Relaxed structures from a DFT study of the aqueous cleavage of the Si-O bond of Si(OSiH3)(OH)F-OSiH3 (a cluster model of SiO2) by OH⁻; 3 further explicit waters

They can include metastable forms and fragments. Learned potentials proposed many of the starting structures.

The products' complex (1 F, 14 H, 7 O and 3 Si atoms, charge -1, singlet), relaxed in B3LYP-D4 in a continuum of water:
25
pbc="F F F"
O -2.443 -0.002 0.338
Si -1.365 0.623 -0.713
F -2.178 1.815 -1.47
O -1.122 -0.479 -1.9
Si -0.021 -1.131 -2.932
O 1.812 -0.665 0.134
Si 1.307 -1.987 0.974
O 0.261 1.655 2.493
O -0.018 1.175 -0.09
O -1.713 -0.158 2.924
O 1.551 2.642 -1.719
H -2.18 -0.099 1.293
H -0.701 -1.399 -4.222
H 1.107 -0.194 -3.154
H 0.495 -2.406 -2.379
H 2.248 -3.093 0.673
H -0.069 -2.386 0.577
H 1.306 -1.745 2.442
H 0.157 1.553 1.501
H 1.141 0.086 0.045
H -0.018 2.561 2.691
H -0.963 0.491 2.894
H -1.307 -1.006 3.161
H 0.968 2.11 -1.113
H 1.745 2.037 -2.45

An intermediate (1 F, 14 H, 7 O and 3 Si atoms, charge -1, singlet), relaxed in B3LYP-D4 in a continuum of water:
25
pbc="F F F"
O -0.192 -0.44 1.797
Si 0.535 0.422 0.545
F 1.073 1.619 1.729
O -0.018 -0.748 -0.621
Si 0.873 -1.823 -1.479
O 2.135 0.109 0.161
Si 3.594 0.636 0.697
O -2.783 1.845 -1.391
O -2.709 -0.941 -1.171
O -0.29 1.653 -0.259
O -2.805 -1.408 1.6
H -0.076 -0.013 2.659
H -0.092 -2.672 -2.227
H 1.766 -1.175 -2.473
H 1.687 -2.717 -0.616
H 3.788 0.351 2.141
H 4.627 -0.102 -0.072
H 3.778 2.089 0.459
H -3.337 2.285 -0.73
H -2.939 0.005 -1.302
H -1.737 -0.901 -1.003
H -1.886 1.794 -0.977
H -0.17 2.512 0.172
H -1.883 -1.093 1.724
H -2.942 -1.288 0.634

An intermediate (1 F, 14 H, 7 O and 3 Si atoms, charge -1, singlet), relaxed in B3LYP-D4 in a continuum of water:
25
pbc="F F F"
O 0.835 -0.78 1.027
Si 0.628 -0.106 -0.451
F 2.217 -0.524 -0.943
O 0.906 1.515 -0.671
Si 2.19 2.409 -1.176
O -0.061 -0.988 -1.677
Si 0.528 -1.934 -2.887
O -1.021 -0.733 2.85
O -1.185 0.432 -0.044
O -1.325 1.74 2.259
O -2.549 -1.591 0.985
H 0.112 -0.765 1.742
H 2.585 2.053 -2.562
H 1.766 3.83 -1.149
H 3.36 2.243 -0.278
H -0.64 -2.459 -3.634
H 1.38 -1.154 -3.818
H 1.309 -3.078 -2.355
H -0.814 -1.147 3.699
H -1.78 -0.337 0.212
H -1.236 1.059 0.739
H -0.522 2.241 2.466
H -1.181 0.808 2.656
H -3.476 -1.382 1.176
H -2.027 -1.352 1.833
